Relaxed structures from a DFT study of Ga on Al's site near the interface of amorphous Al2O3 on amorphous InGaZn4O7

They can include metastable forms and reference structures, such as a clean host or a free molecule. Learned potentials proposed many of the starting structures, and made any amorphous part.

A periodic cell (Al51Ga12In11O155Zn44, charge +2), relaxed in r2SCAN:
273
Lattice="11 0 0 0 11 0 0 0 25.5228" pbc="T T T"
O 2.182 0.31 0.05
Al 3.62 1.345 0.064
Zn 3.572 4.38 0.055
Zn 0.553 1.325 0.184
O 5.521 3.893 0.178
O 8.564 7.758 0.19
Zn 2.302 6.919 0.313
Al 10.682 4.584 0.36
Zn 10.532 7.906 0.428
Zn 5.095 8.643 0.384
Ga 6.652 0.507 0.504
O 7.004 9.734 0.594
In 7.558 5.829 0.654
O 3.211 8.817 0.791
Zn 8.622 2.322 1.407
O 2.999 5.596 1.457
O 6.021 7.21 1.462
O 3.966 1.869 1.725
O 10.427 1.567 1.836
O 6.885 1.371 2.116
O 7.764 4.006 2.064
O 0.857 7.615 2.111
In 7.755 8.471 2.127
O 10.845 4.484 2.161
In 5.714 3.2 2.265
Zn 4.468 6.512 2.389
Zn 1.35 5.726 2.574
O 8.712 6.639 2.619
Zn 2.363 8.875 2.605
Zn 10.714 10.903 2.767
O 9.545 9.38 2.985
Ga 3.051 0.953 3.053
O 1.677 10.667 3.062
Zn 0.324 2.783 3.17
O 4.866 4.866 3.346
Zn 10.468 7.666 3.521
In 8.945 4.827 3.639
O 3.805 7.907 3.639
O 6.966 9.625 3.681
Zn 6.326 0.623 3.837
O 2.152 2.419 3.828
O 4.402 10.985 3.853
O 5.541 2.481 4.372
Zn 5.279 8.947 4.423
O 1.944 5.488 4.46
Ga 8.681 10.023 4.621
O 10.189 3.365 4.73
In 3.396 3.865 4.657
O 10.306 0.182 4.799
Zn 5.731 5.761 4.844
O 0.939 8.386 4.871
O 9.946 6.323 5.077
Zn 2.619 7.322 5.095
Zn 1.081 10.342 5.106
O 7.556 5.024 5.277
O 7.713 0.465 5.382
O 6.342 7.391 5.599
Zn 4.3 0.526 5.715
In 0.372 4.836 5.756
Zn 9.443 1.579 5.915
Ga 8.131 6.866 5.922
O 8.906 8.666 5.851
In 6.461 3.241 6.14
O 4.653 4.625 6.095
O 2.446 0.217 6.196
O 5.114 9.77 6.191
O 1.831 3.577 6.647
In 10.759 7.968 6.597
O 3.315 7.762 6.867
Zn 6.674 10.805 6.912
O 5.412 1.454 7.048
Zn 1.517 1.651 6.985
O 8.199 2.473 7.145
Zn 5.365 8.193 7.269
O 0.598 6.184 7.433
Zn 2.763 9.607 7.454
O 10.698 1.489 7.569
O 0.78 9.455 7.56
O 8.718 6.869 7.749
Zn 4.68 5.09 7.968
O 6.283 4.049 8.192
Zn 2.356 6.797 8.23
O 6.703 9.543 8.405
Ga 1.983 3.824 8.508
O 5.602 6.736 8.506
Zn 4.23 1.191 8.576
Zn 9.739 2.882 8.557
Zn 0.036 10.855 8.633
Zn 6.999 2.342 8.769
Zn 7.311 5.625 8.845
O 2.544 2.094 8.869
Zn 10.253 5.737 8.924
O 3.857 10.294 8.932
O 3.124 5.116 9.107
In 8.364 8.492 9.159
O 8.796 4.483 9.335
O 0.391 4.006 9.385
O 9.487 10.162 9.658
O 5.701 1.4 9.914
O 2.38 7.709 9.874
O 8.557 2.05 10.047
Zn 5.672 10.223 10.062
O 10.406 7.163 10.234
O 1.143 10.967 10.262
O 7.508 7.058 10.402
Zn 5.499 7.253 10.376
In 2.826 9.597 10.706
Ga 8.541 0.385 10.798
In 2.14 1.699 10.976
Ga 1.054 7.26 11.041
Ga 8.405 3.676 11.103
Zn 3.447 5.114 11.224
O 4.776 8.833 11.219
O 6.585 3.923 11.31
O 7.168 10.33 11.295
Ga 5.397 2.49 11.369
Zn 0.394 4.387 11.354
Zn 10.762 9.994 11.407
O 3.689 3.19 11.453
Zn 8.953 6.929 11.726
O 3.497 0.31 11.78
O 9.594 4.933 11.819
O 4.934 6.148 11.919
O 1.674 5.757 12.013
O 1.165 8.813 12.026
O 0.701 2.654 12.137
O 9.738 0.424 12.176
O 9.375 8.667 12.585
Zn 6.456 5.3 12.762
O 8.429 2.639 12.851
Zn 4.763 7.856 12.98
Zn 7.72 9.596 13.007
O 5.628 1.639 13.095
Ga 10.162 1.994 13.123
Al 4.13 0.534 13.387
O 8.001 6.241 13.576
Zn 10.956 8.576 13.675
Zn 9.648 5.261 13.78
O 3.016 7.481 13.796
Al 1.964 6.052 13.987
Ga 7.099 2.422 14.104
Zn 1.561 2.678 14.133
Zn 4.304 3.255 14.08
O 6.369 8.338 14.08
O 2.71 4.417 14.192
O 0.176 6.665 14.168
O 3.182 1.655 14.254
O 6.176 4.08 14.32
O 4.276 9.985 14.28
O 0.192 1.234 14.39
O 10.497 3.704 14.374
O 7.208 10.672 14.574
O 1.15 9.614 14.815
Al 7.58 7.313 14.958
Ga 2.836 8.891 14.952
Al 5.803 9.778 15.246
Al 0.328 0.001 15.552
O 7.79 1.908 15.75
O 9.09 7.796 15.801
O 1.762 6.002 15.916
Al 8.11 0.197 15.973
O 4.316 5.692 16.006
Al 0.124 6.728 16.009
O 9.683 10.414 15.952
O 4.575 3.25 16.139
Al 10.737 3.762 16.1
Al 2.91 4.463 16.115
Al 5.886 4.781 16.053
O 1.475 3.249 16.234
O 6.765 6.397 16.191
O 5.32 0.159 16.542
O 10.089 5.403 16.563
O 3.201 8.373 16.659
O 6.428 8.921 16.684
O 7.39 4.17 16.978
Al 9.717 8.957 16.969
O 0.877 0.547 17.053
Al 4.826 1.786 17.097
O 0.321 8.182 17.067
O 9.834 2.861 17.247
Al 3.527 6.505 17.43
Al 1.609 2.005 17.524
Al 7.941 2.527 17.53
Al 8.573 5.342 17.561
O 7.724 0.064 17.723
Al 6.424 7.461 17.783
O 3.273 1.533 17.925
O 3.027 4.741 17.905
Al 1.888 8.626 17.878
Al 6.08 10.258 17.977
O 6.147 2.35 18.193
O 5.041 6.528 18.431
O 7.797 6.605 18.535
O 2.421 7.174 18.65
O 9.453 9.438 18.66
O 2.199 10.051 18.824
O 1.088 2.947 18.916
O 8.765 1.921 19.115
Al 10.192 3.07 19.116
O 9.184 4.582 19.11
O 5.949 8.816 19.055
Al 8.928 0.156 19.246
Al 3.322 0.348 19.248
O 5.084 0.141 19.321
Al 2.499 4.187 19.481
Al 5.739 3.104 19.72
O 3.935 3.118 20.091
O 6.462 4.697 20.059
O 1.133 5.287 20.085
Al 5.195 5.933 20.092
O 0.718 8.415 20.116
Al 9.985 8.515 20.059
Al 8.181 5.626 20.161
O 10.664 0.258 20.259
Al 2.018 6.952 20.354
Al 1.169 10.151 20.421
O 9.313 7.007 20.466
O 3.569 5.584 20.645
Al 5.029 8.651 20.569
O 7.742 10.801 20.557
O 2.439 0.429 20.787
Al 6.095 0.352 20.866
O 10.538 3.024 20.952
O 3.295 8.345 20.982
O 5.894 2.076 21.148
O 5.852 7.169 21.191
Al 0.573 4.353 21.44
Al 10.74 1.424 21.68
O 9.52 9.192 21.651
O 5.287 9.99 21.664
Al 4.241 2.641 21.846
O 8.378 5.548 22.035
O 2.194 3.755 22.067
O 1.825 6.641 22.154
Al 9.023 7.3 22.196
Al 8.395 10.484 22.231
O 0.949 10.065 22.354
O 9.227 1.126 22.524
Al 3.288 5.341 22.522
Al 2.349 0.319 22.58
O 3.956 1.154 22.774
O 4.712 4.09 22.82
Al 2.965 8.083 22.756
O 6.829 0.328 23.003
O 1.061 1.607 22.959
O 10.794 4.808 22.982
O 7.629 7.939 23.017
Al 5.968 7.23 23.089
O 4.204 6.843 23.169
Al 8.959 4.58 23.35
O 10.428 7.496 23.291
O 7.552 3.385 23.407
Al 10.611 9.317 23.376
Al 5.065 10.577 23.392
O 3.249 9.857 23.506
Al 7.896 1.664 23.55
Al 0.806 6.357 23.666
Al 1.644 3.261 23.791
O 8.959 9.951 23.903
Al 6.039 4.221 24.002
O 2.288 5.098 24.112
O 5.755 8.876 24.105
O 6.522 5.888 24.222
O 1.927 7.875 24.233
Al 7.7 8.892 24.562
O 3.017 2.729 24.779
Al 2.12 9.571 25.03
O 5.048 0.416 25.098
O 0.395 3.162 25.127
O 9.075 4.741 25.137
O 0.294 9.556 25.095
O 8.027 1.48 25.278
O 0.353 6.148 25.447

A periodic cell (Al51Ga12In11O155Zn44, charge -1, net moment 1 μB), relaxed in r2SCAN:
273
Lattice="11 0 0 0 11 0 0 0 25.5228" pbc="T T T"
Al 3.612 1.347 0.043
Zn 3.552 4.388 0.057
Zn 0.545 1.326 0.228
O 5.502 3.881 0.162
O 8.553 7.747 0.166
Al 10.669 4.57 0.352
Zn 2.217 6.98 0.411
Zn 5.075 8.627 0.39
Ga 6.631 0.492 0.518
Zn 10.501 7.894 0.466
O 6.997 9.722 0.581
In 7.55 5.801 0.678
O 3.194 8.848 0.792
Zn 8.606 2.289 1.438
O 2.981 5.596 1.442
O 5.994 7.193 1.424
O 3.945 1.86 1.698
O 10.409 1.538 1.832
O 6.861 1.357 2.12
O 7.739 3.968 2.058
O 10.844 4.459 2.137
O 0.871 7.591 2.083
In 7.74 8.439 2.131
In 5.683 3.186 2.288
Zn 4.455 6.505 2.397
O 8.667 6.573 2.539
Zn 1.348 5.675 2.601
Zn 2.361 8.892 2.653
Zn 10.725 10.883 2.815
O 9.542 9.341 2.963
O 1.675 10.675 3.017
Ga 3.047 0.947 3.06
Zn 0.325 2.762 3.174
O 4.862 4.866 3.337
Zn 10.501 7.676 3.54
In 8.934 4.803 3.637
O 3.796 7.902 3.626
O 6.958 9.578 3.663
O 2.155 2.427 3.801
O 4.413 10.967 3.804
Zn 6.328 0.61 3.851
O 5.476 2.489 4.402
Zn 5.25 8.973 4.445
O 1.941 5.462 4.461
Ga 8.658 10.009 4.619
O 10.185 3.347 4.708
In 3.413 3.838 4.704
O 10.293 0.154 4.798
Zn 5.739 5.762 4.838
O 0.947 8.383 4.836
O 9.948 6.319 5.025
Zn 2.614 7.283 5.088
O 7.563 5.016 5.275
Zn 1.033 10.329 5.252
O 7.679 0.44 5.356
O 6.367 7.399 5.563
Zn 4.34 0.59 5.669
In 0.363 4.814 5.768
O 8.93 8.656 5.845
Zn 9.452 1.597 5.894
Ga 8.143 6.863 5.91
O 4.667 4.669 6.106
O 2.488 0.278 6.153
In 6.47 3.252 6.179
O 5.048 9.781 6.215
In 10.785 7.964 6.598
O 1.879 3.59 6.654
O 3.294 7.726 6.834
Zn 6.656 10.805 6.91
Zn 1.55 1.666 7.005
O 5.436 1.472 7.053
O 8.224 2.477 7.141
Zn 5.384 8.152 7.232
O 0.602 6.184 7.437
O 0.83 9.537 7.416
Zn 2.917 9.63 7.352
O 10.739 1.494 7.581
O 8.737 6.858 7.735
Zn 4.7 5.122 7.985
O 6.269 4.04 8.224
Zn 2.376 6.808 8.229
O 6.776 9.618 8.425
Zn 9.73 2.884 8.519
Ga 2.006 3.846 8.516
O 5.613 6.764 8.534
Zn 4.259 1.197 8.568
Zn 0.083 10.849 8.614
Zn 7.017 2.336 8.77
Zn 7.323 5.627 8.833
O 2.594 2.131 8.901
Zn 10.268 5.728 8.925
O 3.881 10.312 8.922
O 3.14 5.132 9.145
In 8.375 8.501 9.119
O 8.817 4.478 9.343
O 0.425 4.009 9.411
O 9.544 10.14 9.678
O 5.71 1.405 9.932
O 2.39 7.727 9.869
O 8.591 2.046 10.064
Zn 5.718 10.237 10.06
O 10.454 7.147 10.244
O 1.185 10.973 10.245
O 7.545 7.09 10.416
Zn 5.542 7.289 10.385
In 2.866 9.617 10.673
Ga 8.583 0.372 10.802
In 2.159 1.71 10.97
Ga 8.444 3.686 11.086
Ga 1.094 7.263 11.054
Zn 3.484 5.125 11.208
O 4.788 8.853 11.24
O 6.627 3.911 11.35
O 7.186 10.388 11.348
Ga 5.431 2.488 11.376
Zn 0.421 4.401 11.359
Zn 10.808 9.983 11.377
O 3.73 3.203 11.554
Zn 8.993 6.946 11.711
O 3.495 0.326 11.804
O 9.62 4.944 11.835
O 4.96 6.147 11.935
O 1.708 5.766 12.049
O 1.199 8.813 12.044
O 9.793 0.411 12.181
O 0.731 2.663 12.161
O 9.385 8.64 12.634
Zn 6.485 5.313 12.76
O 8.47 2.65 12.884
Zn 4.767 7.86 12.961
Zn 7.741 9.589 13.006
O 5.645 1.642 13.124
Ga 10.189 1.974 13.108
Al 4.133 0.554 13.4
O 8.011 6.228 13.613
Zn 10.986 8.586 13.667
Zn 9.675 5.286 13.779
O 3.04 7.492 13.826
Zn 4.304 3.275 14.008
Al 1.997 6.063 14.001
Ga 7.119 2.436 14.105
Zn 1.567 2.7 14.14
O 6.36 8.325 14.104
O 2.723 4.431 14.23
O 0.224 6.681 14.223
O 3.188 1.667 14.283
O 6.186 4.083 14.326
O 4.282 10.007 14.294
O 0.175 1.279 14.442
O 10.555 3.76 14.393
O 7.225 10.644 14.602
O 1.161 9.639 14.824
Al 7.586 7.312 14.964
Ga 2.845 8.918 14.95
Al 5.806 9.764 15.243
Al 0.342 0.023 15.568
O 7.787 1.9 15.767
O 9.059 7.826 15.839
Al 8.117 0.194 15.984
Al 5.894 4.781 16.042
O 4.348 5.7 16.012
O 1.827 6.025 15.983
Al 0.186 6.721 16.047
O 9.7 10.436 15.981
O 4.583 3.25 16.136
Al 10.759 3.783 16.112
Al 2.969 4.437 16.135
O 6.827 6.38 16.231
O 1.494 3.262 16.263
O 5.322 0.164 16.552
O 10.107 5.428 16.599
O 3.211 8.405 16.664
O 6.365 8.906 16.701
O 7.389 4.163 16.978
Al 9.732 8.968 16.972
O 0.907 0.536 17.071
Al 4.828 1.79 17.088
O 0.334 8.196 17.078
O 9.845 2.87 17.242
Al 3.501 6.492 17.409
Al 1.615 2.004 17.53
Al 7.95 2.542 17.524
Al 8.536 5.385 17.532
O 7.721 0.023 17.732
Al 6.409 7.462 17.794
O 3.283 1.538 17.938
O 3.062 4.723 17.929
Al 1.909 8.645 17.873
Al 6.065 10.251 17.979
O 6.152 2.339 18.196
O 5.016 6.554 18.44
O 7.772 6.609 18.573
O 2.408 7.178 18.643
O 9.468 9.431 18.671
O 1.085 2.938 18.929
O 2.213 10.044 18.855
O 8.773 1.907 19.095
Al 10.187 3.078 19.101
O 9.159 4.58 19.088
O 5.967 8.822 19.079
Al 8.925 0.143 19.239
O 5.08 0.136 19.335
Al 3.322 0.355 19.261
Al 2.498 4.183 19.485
Al 5.728 3.091 19.715
O 3.929 3.097 20.102
O 6.444 4.684 20.052
O 1.121 5.29 20.076
Al 5.181 5.925 20.081
O 0.722 8.414 20.139
Al 9.993 8.503 20.065
Al 8.175 5.623 20.152
O 10.664 0.255 20.265
Al 2.016 6.951 20.349
Al 1.172 10.149 20.434
O 9.337 6.988 20.468
O 3.559 5.571 20.64
Al 5.029 8.637 20.573
O 7.746 10.803 20.559
O 2.437 0.428 20.802
Al 6.096 0.34 20.876
O 10.514 3.03 20.942
O 3.3 8.328 20.985
O 5.896 2.067 21.146
O 5.848 7.151 21.189
Al 0.557 4.357 21.431
O 9.511 9.185 21.644
Al 10.73 1.432 21.673
O 5.288 9.975 21.666
Al 4.245 2.626 21.848
O 2.176 3.753 22.045
O 8.36 5.544 22.023
O 1.822 6.637 22.149
Al 9.022 7.292 22.193
Al 8.397 10.479 22.231
O 0.939 10.064 22.367
O 9.221 1.125 22.525
Al 3.275 5.326 22.517
Al 2.338 0.317 22.598
O 3.955 1.141 22.773
O 4.705 4.079 22.809
Al 2.967 8.062 22.763
O 1.053 1.616 22.933
O 6.826 0.318 22.99
O 10.772 4.808 22.967
O 7.623 7.938 23.003
Al 5.967 7.211 23.088
O 4.204 6.818 23.161
Al 8.939 4.577 23.346
O 10.431 7.488 23.275
O 7.538 3.372 23.392
Al 10.608 9.302 23.389
Al 5.059 10.552 23.395
O 3.248 9.835 23.49
Al 7.887 1.654 23.558
Al 0.812 6.35 23.675
Al 1.635 3.258 23.781
O 8.955 9.943 23.898
Al 6.026 4.21 24.003
O 2.265 5.081 24.09
O 5.743 8.858 24.099
O 6.533 5.871 24.202
O 1.935 7.854 24.241
Al 7.692 8.882 24.563
O 3.022 2.735 24.751
Al 2.111 9.563 25.022
O 5.038 0.404 25.084
O 0.389 3.152 25.111
O 9.062 4.723 25.124
O 0.287 9.525 25.096
O 8.002 1.468 25.28
O 0.326 6.138 25.432
O 2.164 0.323 25.472

A periodic cell (Al51Ga12In11O155Zn44), relaxed in r2SCAN:
273
Lattice="11 0 0 0 11 0 0 0 25.5228" pbc="T T T"
Al 3.61 1.35 0.054
Zn 3.555 4.393 0.051
Zn 0.542 1.326 0.21
O 5.509 3.893 0.173
O 8.551 7.749 0.17
Al 10.67 4.576 0.354
Zn 2.234 6.968 0.384
Zn 10.505 7.903 0.446
Zn 5.077 8.633 0.381
Ga 6.635 0.498 0.514
O 6.994 9.728 0.579
In 7.55 5.811 0.667
O 3.196 8.84 0.794
Zn 8.609 2.3 1.429
O 2.98 5.598 1.445
O 5.998 7.195 1.429
O 3.946 1.869 1.71
O 10.414 1.552 1.839
O 6.864 1.363 2.121
O 7.752 3.979 2.068
O 10.84 4.47 2.145
O 0.862 7.601 2.091
In 7.738 8.449 2.12
In 5.692 3.193 2.278
Zn 4.451 6.516 2.387
Zn 1.343 5.697 2.587
O 8.681 6.595 2.563
Zn 2.354 8.895 2.637
Zn 10.721 10.89 2.804
O 9.534 9.361 2.949
O 1.668 10.676 3.038
Ga 3.042 0.949 3.059
Zn 0.325 2.772 3.17
O 4.861 4.875 3.326
Zn 10.476 7.682 3.533
In 8.939 4.815 3.641
O 3.788 7.906 3.625
O 6.944 9.583 3.649
O 2.153 2.431 3.807
O 4.399 10.979 3.821
Zn 6.305 0.62 3.85
O 5.481 2.51 4.385
O 1.945 5.461 4.448
Zn 5.257 8.955 4.441
Ga 8.642 10.017 4.597
O 10.195 3.361 4.711
In 3.42 3.841 4.674
O 10.279 0.162 4.792
Zn 5.732 5.752 4.834
O 0.918 8.369 4.847
O 9.953 6.298 5.036
Zn 2.6 7.297 5.08
Zn 1.009 10.314 5.238
O 7.667 0.441 5.349
O 7.559 5.016 5.275
O 6.349 7.386 5.564
Zn 4.305 0.534 5.696
In 0.376 4.82 5.752
O 8.92 8.636 5.785
Zn 9.438 1.579 5.906
Ga 8.123 6.862 5.909
O 4.646 4.662 6.098
O 2.451 0.247 6.17
In 6.454 3.241 6.176
O 5.067 9.764 6.204
O 1.846 3.583 6.649
In 10.746 7.941 6.603
O 3.267 7.731 6.832
Zn 6.652 10.802 6.908
O 5.408 1.464 7.035
Zn 1.538 1.654 7.015
O 8.209 2.473 7.134
Zn 5.362 8.158 7.243
O 0.588 6.163 7.428
O 0.776 9.515 7.428
Zn 2.84 9.607 7.394
O 10.722 1.492 7.579
O 8.755 6.896 7.725
Zn 4.689 5.118 7.98
O 6.259 4.04 8.206
Zn 2.359 6.797 8.224
O 6.771 9.616 8.422
Zn 9.719 2.874 8.529
Ga 1.992 3.839 8.512
O 5.604 6.76 8.526
Zn 4.249 1.187 8.569
Zn 0.061 10.849 8.622
Zn 7.007 2.346 8.775
Zn 7.309 5.627 8.841
O 2.576 2.12 8.876
Zn 10.256 5.726 8.938
O 3.861 10.303 8.912
O 3.124 5.13 9.124
In 8.363 8.509 9.153
O 8.803 4.476 9.327
O 0.408 4.005 9.4
O 9.531 10.149 9.679
O 2.363 7.735 9.849
O 5.702 1.4 9.921
O 8.576 2.047 10.059
Zn 5.707 10.235 10.061
O 10.433 7.157 10.235
O 1.176 10.974 10.239
O 7.533 7.074 10.409
Zn 5.527 7.28 10.382
In 2.856 9.613 10.68
Ga 8.572 0.378 10.81
In 2.15 1.706 10.964
Ga 1.076 7.27 11.046
Ga 8.429 3.684 11.088
Zn 3.469 5.121 11.217
O 4.778 8.848 11.23
O 6.61 3.915 11.329
O 7.186 10.368 11.335
Ga 5.414 2.489 11.368
Zn 0.412 4.397 11.358
Zn 10.799 9.996 11.393
O 3.709 3.197 11.493
Zn 8.978 6.944 11.722
O 3.496 0.326 11.791
O 9.61 4.943 11.821
O 4.948 6.145 11.928
O 1.695 5.768 12.027
O 1.192 8.817 12.036
O 9.785 0.428 12.179
O 0.727 2.664 12.151
O 9.38 8.649 12.618
Zn 6.471 5.307 12.759
O 8.455 2.651 12.869
Zn 4.763 7.859 12.965
Zn 7.734 9.59 13.01
O 5.64 1.645 13.108
Ga 10.182 1.992 13.119
Al 4.134 0.548 13.391
O 8.004 6.231 13.597
Zn 10.976 8.585 13.667
Zn 9.665 5.281 13.774
O 3.03 7.49 13.813
Zn 4.309 3.267 14.05
Al 1.986 6.061 13.999
Ga 7.113 2.434 14.101
Zn 1.571 2.69 14.137
O 6.361 8.326 14.098
O 2.72 4.427 14.214
O 0.207 6.675 14.199
O 3.192 1.663 14.272
O 6.183 4.083 14.325
O 4.28 10 14.285
O 0.184 1.269 14.427
O 10.529 3.74 14.381
O 7.216 10.653 14.594
O 1.155 9.631 14.82
Ga 2.841 8.911 14.946
Al 7.586 7.31 14.959
Al 5.803 9.767 15.242
Al 0.337 0.018 15.563
O 7.785 1.904 15.759
O 9.072 7.818 15.823
Al 8.113 0.196 15.979
Al 5.889 4.785 16.047
O 4.339 5.704 16.007
O 1.802 6.017 15.957
Al 0.161 6.724 16.03
O 9.693 10.431 15.971
O 4.58 3.253 16.14
Al 10.748 3.776 16.103
Al 2.949 4.451 16.13
O 6.822 6.383 16.224
O 1.485 3.261 16.25
O 5.317 0.163 16.547
O 10.095 5.42 16.581
O 3.208 8.397 16.658
O 6.382 8.911 16.696
O 7.383 4.162 16.982
Al 9.729 8.966 16.969
O 0.899 0.537 17.065
Al 4.825 1.79 17.092
O 0.33 8.19 17.074
O 9.84 2.866 17.24
Al 3.513 6.496 17.416
Al 1.609 2.004 17.523
Al 7.945 2.537 17.525
Al 8.539 5.375 17.534
O 7.719 0.036 17.728
Al 6.416 7.463 17.792
O 3.277 1.54 17.934
O 3.051 4.732 17.921
Al 1.904 8.641 17.869
Al 6.066 10.253 17.975
O 6.148 2.339 18.199
O 5.026 6.549 18.438
O 7.78 6.61 18.567
O 2.415 7.181 18.645
O 9.461 9.433 18.667
O 2.207 10.042 18.849
O 1.083 2.942 18.921
O 8.77 1.911 19.101
Al 10.187 3.077 19.101
O 9.165 4.582 19.09
O 5.963 8.823 19.073
Al 8.923 0.147 19.239
O 5.075 0.136 19.327
Al 3.316 0.353 19.253
Al 2.493 4.184 19.475
Al 5.728 3.097 19.717
O 3.927 3.107 20.1
O 6.447 4.689 20.057
O 1.125 5.289 20.08
Al 5.184 5.929 20.085
O 0.719 8.413 20.138
Al 9.989 8.506 20.062
Al 8.178 5.624 20.152
O 10.661 0.254 20.265
Al 2.016 6.953 20.349
Al 1.17 10.149 20.428
O 9.333 6.991 20.471
O 3.562 5.579 20.645
Al 5.027 8.645 20.571
O 7.742 10.806 20.559
O 2.434 0.431 20.797
Al 6.09 0.345 20.861
O 10.52 3.029 20.944
O 3.297 8.337 20.989
O 5.89 2.069 21.148
O 5.845 7.16 21.192
Al 0.561 4.356 21.433
O 9.51 9.187 21.647
Al 10.73 1.43 21.673
O 5.286 9.986 21.665
Al 4.238 2.632 21.847
O 8.362 5.545 22.028
O 2.179 3.754 22.056
O 1.821 6.639 22.152
Al 9.019 7.295 22.194
Al 8.392 10.483 22.23
O 0.941 10.065 22.364
O 9.221 1.128 22.527
Al 3.276 5.332 22.518
Al 2.338 0.319 22.59
O 3.95 1.148 22.777
O 4.703 4.081 22.818
Al 2.963 8.069 22.762
O 1.051 1.612 22.945
O 6.826 0.32 23.005
O 10.777 4.806 22.974
O 7.622 7.938 23.008
Al 5.964 7.218 23.087
O 4.2 6.826 23.169
Al 8.943 4.578 23.346
O 10.426 7.491 23.283
O 7.54 3.376 23.402
Al 10.606 9.308 23.381
Al 5.059 10.567 23.393
O 3.246 9.846 23.499
Al 7.888 1.657 23.559
Al 0.808 6.353 23.671
Al 1.633 3.26 23.785
O 8.954 9.946 23.9
Al 6.028 4.215 24.003
O 2.267 5.088 24.099
O 5.742 8.865 24.098
O 6.527 5.878 24.21
O 1.928 7.863 24.24
Al 7.69 8.887 24.558
O 3.015 2.736 24.766
Al 2.111 9.569 25.024
O 5.037 0.413 25.092
O 0.386 3.156 25.119
O 9.062 4.728 25.131
O 0.286 9.54 25.096
O 8.011 1.473 25.284
O 0.329 6.144 25.438
O 2.166 0.32 25.517
